Relaxed structures: Fd-3m Lu2Ti2O7(110) on F-43m ZnSe(110)

1 cell of Lu2Ti2O7(110) on 3 of ZnSe(110), with [1-10] along [1-1-2]; the film is strained by −1.6% and −1.6% in the plane and +1.5% along its normal. The learned potential PET-MAD placed the film on the substrate, for up to three pairs of terminations. DFT then relaxed up to 6 Å on each side of the interface, with the rest of the substrate held and the rest of the film rigid, and the same atoms of each slab alone.

The interface (24 Lu, 84 O, 30 Se, 24 Ti and 30 Zn atoms), relaxed in r2SCAN+rVV10:
192
Lattice="3.9914 5.6447 0 -7.9828 5.6447 0 0 0 56" pbc="T T F"
Se -3.995 4.356 7.104
Se -0.003 4.356 7.104
Se -3.995 10.001 7.104
Zn -2 3.236 7.736
Zn 1.991 3.236 7.736
Zn -2 8.88 7.736
Zn -3.991 5.633 9.173
Zn 0.001 5.633 9.173
Zn -3.991 11.277 9.173
Se -5.988 7.052 9.274
Se -1.996 7.052 9.274
Se 1.995 7.052 9.274
Se -3.991 4.252 11.229
Se 0 4.252 11.229
Se -3.991 9.897 11.229
Zn -1.994 2.833 11.272
Zn 1.997 2.833 11.272
Zn -1.994 8.478 11.272
Zn 0 0 13.242
Se -1.996 1.411 13.242
Zn -3.991 5.645 13.242
Zn 0 5.645 13.242
Se -5.987 7.056 13.242
Se -1.996 7.056 13.242
Zn -1.996 2.822 15.238
Zn 1.996 2.822 15.238
Se -3.991 4.234 15.238
Se 0 4.234 15.238
Zn -1.996 8.467 15.238
Se -3.991 9.878 15.238
Zn 0 0 17.233
Se -1.996 1.411 17.233
Zn -3.991 5.645 17.233
Zn 0 5.645 17.233
Se -5.987 7.056 17.233
Se -1.996 7.056 17.233
Zn -1.996 2.822 19.229
Zn 1.996 2.822 19.229
Se -3.991 4.234 19.229
Se 0 4.234 19.229
Zn -1.996 8.467 19.229
Se -3.991 9.878 19.229
Zn -3.97 5.62 21.232
Zn -0.007 5.659 21.204
Se -5.967 7.031 21.183
Se -2.01 7.065 21.213
Se -1.984 1.409 21.251
Zn -3.988 11.269 21.27
Zn -5.906 8.501 23.1
Se -3.999 4.143 23.176
Se 0.026 4.184 23.172
Zn -2.052 8.443 23.242
Zn -1.985 2.753 23.317
Se -3.978 9.973 23.381
Zn 0.107 5.988 24.721
Zn -3.88 5.639 25.03
Se -5.9 7.136 25.096
Se -1.968 7.021 25.167
Zn -0.114 0.275 25.371
Se -2.063 1.636 25.481
O -4.055 5.402 27.012
O -3.971 10.66 27.235
Lu -4.26 8.368 27.314
O -2.096 8.961 27.286
Ti -5.851 5.12 27.39
O -6.07 7.03 27.952
O 2.019 3.865 28.401
O -0.709 1.619 28.871
Ti 2.97 5.414 28.946
O -0.993 5.942 28.94
Ti 0.975 2.431 29.073
O -3.241 3.236 29.124
O -5.4 4.877 29.147
Lu -3.161 5.318 29.062
O -3.397 7.523 29.082
Lu -1.218 8.192 29.139
O -3.951 10.366 30.223
O 1.701 5.869 30.32
O -0.009 3.47 30.489
Ti -0.196 5.395 30.506
Lu -2.061 2.466 30.607
O -6.189 7.382 30.599
Ti -6.121 5.344 30.901
Lu -4.02 8.043 31.018
O -1.974 4.905 31.103
O -0.323 7.189 31.145
O -4.339 5.793 31.215
O -1.993 9.113 31.168
Lu 0.8 2.679 32.529
O -6.903 5.781 32.541
O -1.178 1.851 32.565
O -3.455 3.452 32.627
O 0.561 4.904 32.584
Ti -3.058 5.287 32.6
O -2.796 7.217 32.633
Ti -1.07 8.13 32.611
O -5.106 8.904 32.636
Lu 2.767 5.378 32.745
O -1.962 4.851 34.086
O -4.268 5.816 34.091
O -0.298 7.231 34.091
O -1.944 9.086 34.087
Lu -2.12 2.511 34.375
Ti -6.109 5.335 34.374
Ti -0.125 5.337 34.377
Lu -4.11 8.155 34.374
O 0.051 3.443 34.666
O 1.717 5.816 34.663
O -6.282 7.232 34.661
O -3.957 10.496 34.665
O -0.773 1.565 36.157
Ti 0.877 2.513 36.157
O -3.094 3.205 36.158
O -5.476 4.871 36.159
Lu -3.117 5.334 36.158
Ti 2.873 5.333 36.157
O -0.761 5.8 36.158
O -3.135 7.464 36.159
Lu -1.121 8.16 36.158
O -5.452 9.099 36.161
O 0.052 3.442 37.652
O 1.719 5.816 37.656
O -6.285 7.231 37.656
O -3.957 10.496 37.65
Lu -2.115 2.51 37.939
Ti -6.112 5.337 37.942
Ti -0.122 5.335 37.939
Lu -4.116 8.156 37.94
O -1.961 4.851 38.23
O -4.27 5.816 38.228
O -0.294 7.232 38.226
O -1.945 9.087 38.23
O -1.139 1.819 39.724
Lu 0.875 2.515 39.723
O -3.457 3.454 39.726
O 0.511 4.871 39.724
Ti -3.115 5.333 39.722
Lu 2.87 5.334 39.723
O -6.748 5.8 39.723
O -2.768 7.209 39.721
Ti -1.119 8.158 39.722
O -5.09 8.85 39.723
O -1.962 4.851 41.215
O -4.268 5.816 41.221
O -0.298 7.231 41.221
O -1.944 9.086 41.217
Lu -2.12 2.511 41.504
Ti -6.109 5.335 41.504
Ti -0.125 5.337 41.507
Lu -4.11 8.155 41.504
O 0.051 3.443 41.795
O 1.717 5.816 41.793
O -6.282 7.232 41.791
O -3.957 10.496 41.795
O -0.79 1.574 43.252
Ti 0.938 2.473 43.279
O -3.143 3.236 43.253
O -5.477 4.89 43.317
Ti 2.93 5.288 43.279
Lu -3.272 5.375 43.323
O -0.865 5.857 43.347
Lu -1.21 8.289 43.311
O -5.467 9.115 43.27
O -3.197 7.509 43.352
O 0.03 3.5 44.703
O 1.659 5.802 44.701
Lu -2.004 2.43 44.847
O -6.333 7.21 44.781
O -3.959 10.565 44.778
Ti -0.13 5.34 44.964
Lu -4.064 8.127 45.322
Ti -6.172 5.38 45.4
O -2.018 4.738 45.469
O -4.306 5.855 45.486
O -0.191 7.319 45.469
O -2.002 9.109 45.485
O -1.334 1.958 46.775
Lu 0.831 2.541 46.84
O 0.53 4.878 46.798
Lu 2.831 5.368 46.842
Ti -2.973 5.334 46.913
Ti -1.068 8.026 46.912
O -5.194 8.921 46.878
O -6.959 5.937 46.983
O -2.763 7.206 47.03
O -3.999 3.845 47.429
O -1.874 4.903 48.352
O -0.293 7.132 48.352
Lu -2.217 2.592 48.514
Ti 0.144 5.152 48.528
O 0.023 3.288 48.833
O 1.86 5.881 48.834

The strained slab of Fd-3m Lu2Ti2O7(110) alone (24 Lu, 84 O and 24 Ti atoms), relaxed in r2SCAN+rVV10:
132
Lattice="3.9914 5.6447 0 -7.9828 5.6447 0 0 0 35.84" pbc="T T F"
O -4.12 5.875 7.103
O -1.969 8.917 7.103
Ti -5.835 5.135 7.369
Lu -4.223 8.229 7.402
O -6.252 7.129 7.565
O -3.863 10.51 7.564
O 2.005 3.826 8.467
O -0.764 1.55 8.882
O -1.003 5.952 8.918
Ti 0.931 2.372 8.992
Ti 3.017 5.322 8.991
O -3.224 3.29 9.07
O -5.456 4.868 9.102
Lu -3.177 5.372 9.083
O -3.339 7.603 9.127
Lu -1.18 8.196 9.084
O -0.014 3.447 10.412
O 1.691 5.855 10.415
O -6.164 7.321 10.436
O -4.015 10.362 10.436
Ti -0.186 5.375 10.481
Lu -2.064 2.471 10.572
Ti -6.117 5.334 10.921
Lu -4.01 8.077 11.042
O -1.96 4.904 11.098
O -0.332 7.205 11.096
O -4.317 5.798 11.162
O -1.964 9.127 11.159
O -1.193 1.854 12.533
O -6.862 5.859 12.526
Lu 0.785 2.643 12.57
O -3.457 3.453 12.606
O 0.522 4.874 12.555
Ti -3.054 5.281 12.588
Lu 2.708 5.37 12.556
O -2.798 7.221 12.618
Ti -1.055 8.108 12.587
O -5.144 8.88 12.63
O -1.958 4.843 14.065
O -4.264 5.808 14.07
O -0.294 7.222 14.07
O -1.94 9.078 14.066
Lu -2.116 2.503 14.354
Ti -6.105 5.327 14.353
Ti -0.121 5.328 14.356
Lu -4.106 8.147 14.354
O 0.055 3.434 14.645
O 1.721 5.808 14.642
O -6.278 7.224 14.641
O -3.953 10.487 14.644
O -0.769 1.556 16.136
Ti 0.881 2.505 16.136
O -3.09 3.197 16.137
O -5.472 4.863 16.138
Lu -3.113 5.325 16.138
Ti 2.877 5.325 16.136
O -0.757 5.791 16.137
O -3.131 7.456 16.138
Lu -1.117 8.151 16.137
O -5.449 9.091 16.14
O 0.056 3.433 17.631
O 1.723 5.808 17.635
O -6.281 7.222 17.635
O -3.953 10.488 17.63
Lu -2.111 2.502 17.918
Ti -6.108 5.328 17.921
Ti -0.118 5.327 17.918
Lu -4.112 8.147 17.919
O -1.957 4.843 18.209
O -4.266 5.808 18.207
O -0.29 7.224 18.206
O -1.941 9.079 18.21
O -1.135 1.811 19.703
Lu 0.878 2.506 19.702
O -3.453 3.446 19.705
O 0.515 4.863 19.703
Ti -3.111 5.325 19.701
Lu 2.874 5.325 19.703
O -6.744 5.791 19.702
O -2.764 7.201 19.701
Ti -1.115 8.149 19.701
O -5.086 8.841 19.702
O -1.958 4.843 21.195
O -4.264 5.808 21.2
O -0.294 7.222 21.2
O -1.94 9.078 21.196
Lu -2.116 2.503 21.484
Ti -6.105 5.327 21.483
Ti -0.121 5.328 21.486
Lu -4.106 8.147 21.483
O 0.055 3.434 21.774
O 1.721 5.808 21.772
O -6.278 7.224 21.77
O -3.953 10.487 21.774
O -0.786 1.566 23.232
O -3.139 3.228 23.233
O -5.463 9.106 23.25
Ti 0.942 2.464 23.258
O -5.473 4.882 23.297
Ti 2.933 5.279 23.259
Lu -3.268 5.367 23.302
O -0.861 5.849 23.326
O -3.193 7.5 23.332
Lu -1.206 8.28 23.29
O 0.034 3.492 24.683
O 1.663 5.793 24.68
Lu -2 2.422 24.827
O -6.329 7.202 24.76
O -3.955 10.557 24.757
Ti -0.126 5.332 24.943
Lu -4.061 8.119 25.302
O -2.014 4.73 25.448
Ti -6.168 5.372 25.379
O -0.187 7.311 25.448
O -4.303 5.847 25.466
O -1.998 9.101 25.464
O -1.33 1.95 26.755
Lu 0.835 2.533 26.819
O 0.534 4.87 26.777
Lu 2.835 5.359 26.822
Ti -2.969 5.326 26.892
Ti -1.064 8.018 26.891
O -5.19 8.912 26.858
O -6.955 5.928 26.963
O -2.759 7.198 27.01
O -3.995 3.837 27.408
O -1.87 4.895 28.331
O -0.29 7.124 28.331
Lu -2.213 2.584 28.493
Ti 0.148 5.144 28.508
O 0.027 3.28 28.812
O 1.864 5.872 28.813
